Relaxed structures from a DFT study of Si3Ge (P-4m2) with Ga on 1.04% of the Si sites (3.8×10²⁰ cm⁻³); ordered alloy, periodic array of neutral dopants, site beside 2 Si and 2 Ge, at the undoped r2SCAN lattice

They can include metastable forms, forms that only their symmetry keeps from distorting, and reference structures, such as a clean host or a free molecule. Many lattices were held, and may come from another functional.

A doped cell (1 Ga, 32 Ge and 95 Si atoms), relaxed in r2SCAN on the undoped crystal's lattice:
128
Lattice="7.7711 7.7711 10.9852 7.7711 -7.7711 -10.9852 -7.7711 7.7711 -10.9852" pbc="T T T"
Si 1.938 -1.935 -19.226
Si 1.957 0.01 -17.878
Ge 0 0.002 -16.489
Ge 3.887 -0.007 -16.471
Si 3.889 -1.943 -15.073
Si 0 1.943 -15.081
Si 3.885 1.943 -15.076
Si 5.829 -5.828 -13.727
Si 1.944 -1.943 -13.733
Si 5.824 -1.942 -13.734
Si -1.941 1.943 -13.733
Si 1.941 1.943 -13.733
Si 5.827 1.943 -13.731
Si 5.839 -3.876 -12.39
Si 1.944 0.001 -12.387
Si 5.83 0 -12.386
Si -1.944 3.885 -12.387
Si 1.944 3.885 -12.387
Si 5.83 3.886 -12.386
Ge 3.893 -3.892 -10.986
Ge 0 -0.001 -10.985
Ge 3.887 -0.004 -10.983
Ge 7.771 0.004 -10.979
Ge -3.887 3.889 -10.983
Ge 0 3.886 -10.985
Ge 3.887 3.889 -10.983
Ge 7.771 3.882 -10.979
Ga 7.771 -5.828 -9.566
Si 3.889 -1.948 -9.582
Si 7.771 -1.948 -9.599
Si 0 1.943 -9.582
Si 3.887 1.943 -9.584
Si 7.771 1.943 -9.583
Si -3.889 5.834 -9.582
Si 0 5.831 -9.583
Si 3.889 5.834 -9.582
Si 7.771 5.833 -9.599
Si 5.833 -1.951 -8.241
Si 9.709 -1.951 -8.241
Si 1.944 -1.943 -8.24
Si -1.944 1.943 -8.238
Si 1.944 1.943 -8.238
Si 5.83 1.943 -8.238
Si 9.712 1.943 -8.238
Si -1.944 5.829 -8.24
Si 1.944 5.829 -8.24
Si 5.833 5.837 -8.241
Si -5.801 9.714 -8.226
Si 5.801 9.714 -8.226
Si 5.814 -3.895 -6.893
Si 9.728 -3.895 -6.893
Si 1.944 -0.001 -6.894
Si 5.829 -0.005 -6.899
Si 9.713 -0.005 -6.899
Si -1.944 3.886 -6.894
Si 1.944 3.886 -6.894
Si 5.829 3.89 -6.899
Si 9.713 3.89 -6.899
Si -1.944 7.772 -6.894
Si 1.944 7.772 -6.894
Si 5.814 7.781 -6.893
Ge 3.884 -3.878 -5.486
Ge 7.771 -3.887 -5.504
Ge 11.658 -3.878 -5.486
Ge 0 0.001 -5.493
Ge 3.889 -0.001 -5.492
Ge 7.771 -0.002 -5.494
Ge 11.653 -0.001 -5.492
Ge 0 3.884 -5.493
Ge 3.889 3.887 -5.492
Ge 7.771 3.887 -5.494
Ge 11.653 3.887 -5.492
Ge 0 7.769 -5.492
Ge 3.884 7.764 -5.486
Si 3.882 -1.943 -4.087
Si 7.771 -1.947 -4.092
Si 11.66 -1.943 -4.087
Si 0 1.943 -4.087
Si 3.883 1.943 -4.09
Si 7.771 1.943 -4.091
Si 11.659 1.943 -4.09
Si 0 5.827 -4.088
Si 3.882 5.828 -4.087
Si 7.771 5.833 -4.092
Si 0 9.714 -4.089
Si 3.886 9.714 -4.091
Si 1.947 -1.943 -2.748
Si 5.827 -1.943 -2.747
Si 9.715 -1.943 -2.747
Si 13.595 -1.943 -2.748
Si 1.942 1.943 -2.742
Si 5.827 1.943 -2.746
Si 9.715 1.943 -2.746
Si 1.947 5.829 -2.748
Si 5.827 5.828 -2.747
Si 1.944 9.714 -2.745
Si 1.932 -0.01 -1.405
Si 5.824 -0.001 -1.401
Si 9.718 -0.001 -1.401
Si 13.61 -0.01 -1.405
Si 1.932 3.895 -1.405
Si 5.824 3.886 -1.401
Si 9.718 3.886 -1.401
Si 1.941 7.771 -1.401
Si 5.827 7.772 -1.402
Si 1.941 11.657 -1.401
Ge 3.878 0.006 -0.001
Ge 7.771 0.003 -0.002
Ge 11.664 0.006 -0.001
Ge 0 3.888 -0.011
Ge 3.878 3.879 -0.001
Ge 7.771 3.883 -0.002
Ge 3.884 7.767 0.002
Si 3.893 1.943 1.415
Si 7.771 1.943 1.406
Si 11.649 1.943 1.415
Si 3.883 5.823 1.403
Si 7.771 5.826 1.402
Si 3.884 9.714 1.402
Si 5.835 1.943 2.744
Si 9.707 1.943 2.744
Si 5.827 5.828 2.745
Si 5.827 3.885 4.091
Si 9.715 3.885 4.091
Si 5.827 7.77 4.091
Ge 7.771 3.887 5.493
Si 7.771 5.83 6.897
Ge 7.771 7.768 10.974

A doped cell (1 Ga, 32 Ge and 95 Si atoms), relaxed in r2SCAN on the undoped crystal's lattice:
128
Lattice="7.7711 7.7711 10.9852 7.7711 -7.7711 -10.9852 -7.7711 7.7711 -10.9852" pbc="T T T"
Si 1.943 -0.018 -17.874
Ge 3.882 -3.883 -16.478
Ge 3.875 -0.012 -16.476
Si 3.89 -1.943 -15.07
Si 0.001 1.943 -15.084
Si 3.885 1.943 -15.084
Si 1.943 -1.943 -13.73
Si 5.826 -1.945 -13.732
Si -1.94 1.943 -13.733
Si 1.943 1.943 -13.737
Si 5.825 1.943 -13.733
Si 5.828 -3.881 -12.393
Si 1.943 0.002 -12.389
Si 5.83 -0.001 -12.389
Si -1.944 3.887 -12.389
Si 1.943 3.883 -12.389
Si 5.83 3.887 -12.389
Ge 3.888 -3.889 -10.985
Ge 7.759 -3.896 -10.987
Ge 0 -0.001 -10.986
Ge 3.886 -0.001 -10.986
Ge 7.771 -0.005 -10.981
Ge -3.885 3.891 -10.981
Ge 0 3.886 -10.986
Ge 3.886 3.886 -10.986
Ge 7.771 3.891 -10.981
Si 7.753 -5.828 -9.589
Si 7.775 -1.951 -9.581
Si 3.887 -1.944 -9.583
Si -0.001 1.943 -9.583
Si 3.887 1.943 -9.583
Si 7.773 1.943 -9.584
Si -3.889 5.837 -9.581
Si -0.001 5.83 -9.583
Si 3.887 5.83 -9.583
Si 7.775 5.837 -9.581
Si 5.831 -1.945 -8.239
Si 9.714 -1.938 -8.226
Si 1.943 1.943 -8.239
Si 5.83 1.943 -8.238
Si 9.714 1.943 -8.236
Si -1.945 5.831 -8.239
Si 1.943 5.83 -8.24
Si 5.831 5.831 -8.239
Si 9.714 5.824 -8.226
Si 5.837 -3.889 -6.897
Si 9.714 -3.868 -6.889
Si 1.943 -0.001 -6.895
Si 5.83 -0.001 -6.895
Si 9.714 0.006 -6.901
Si -1.944 3.887 -6.895
Si 1.943 3.887 -6.895
Si 5.83 3.887 -6.895
Si 9.714 3.88 -6.901
Si -1.951 7.775 -6.897
Si 1.943 7.773 -6.894
Si 5.837 7.775 -6.897
Ge 3.891 -3.885 -5.496
Ge 7.782 -3.873 -5.491
Ge 11.646 -3.873 -5.491
Ge -0.001 0 -5.492
Ge 3.886 0 -5.492
Ge 7.774 -0.002 -5.493
Ge 11.653 -0.002 -5.493
Ge -0.001 3.886 -5.492
Ge 3.886 3.886 -5.492
Ge 7.774 3.888 -5.493
Ge -0.005 7.771 -5.496
Ge 3.891 7.771 -5.496
Ge 7.782 7.759 -5.491
Si 3.887 -1.944 -4.089
Si 7.767 -1.942 -4.085
Si 11.661 -1.942 -4.085
Si 0.002 1.943 -4.089
Si 3.883 1.943 -4.089
Si 7.771 1.943 -4.092
Si 11.657 1.943 -4.092
Si -0.001 5.83 -4.089
Si 3.887 5.83 -4.089
Si 7.767 5.828 -4.085
Si -0.001 9.714 -4.092
Si 3.886 9.714 -4.092
Si 1.943 -1.94 -2.745
Si 5.831 -1.94 -2.746
Si 9.714 -1.943 -2.745
Si 13.597 -1.94 -2.746
Si -1.943 1.943 -2.747
Si 1.943 1.943 -2.741
Si 5.828 1.943 -2.747
Si 9.714 1.943 -2.746
Si 1.943 5.825 -2.745
Si 5.831 5.826 -2.746
Si 1.943 9.714 -2.746
Si 1.943 0.001 -1.394
Si 5.829 -0.004 -1.408
Si 9.714 0 -1.401
Si 13.599 -0.004 -1.408
Si 1.943 3.885 -1.394
Si 5.829 3.89 -1.408
Si 9.714 3.886 -1.401
Si 1.943 7.77 -1.401
Si 5.827 7.77 -1.404
Si 1.943 11.657 -1.401
Ge 3.898 0.011 -0.002
Ge 7.769 0.003 0
Ge 11.659 0.003 0
Ge 15.53 0.011 -0.002
Ge 3.898 3.875 -0.002
Ge 7.769 3.882 0
Ge 3.886 7.766 0.004
Si 3.903 1.943 1.396
Si 7.777 1.943 1.408
Si 11.651 1.943 1.408
Si 3.882 5.82 1.404
Si 7.77 5.827 1.403
Si 3.883 9.714 1.402
Ga 1.943 1.943 2.746
Si 5.833 1.943 2.733
Si 9.714 1.943 2.744
Si 13.595 1.943 2.733
Si 5.826 5.826 2.746
Si 9.714 5.826 2.746
Si 5.826 9.714 2.747
Si 5.82 3.882 4.089
Si 9.714 3.883 4.091
Si 5.827 7.77 4.09
Ge 7.766 3.886 5.489
Si 7.77 5.827 6.896
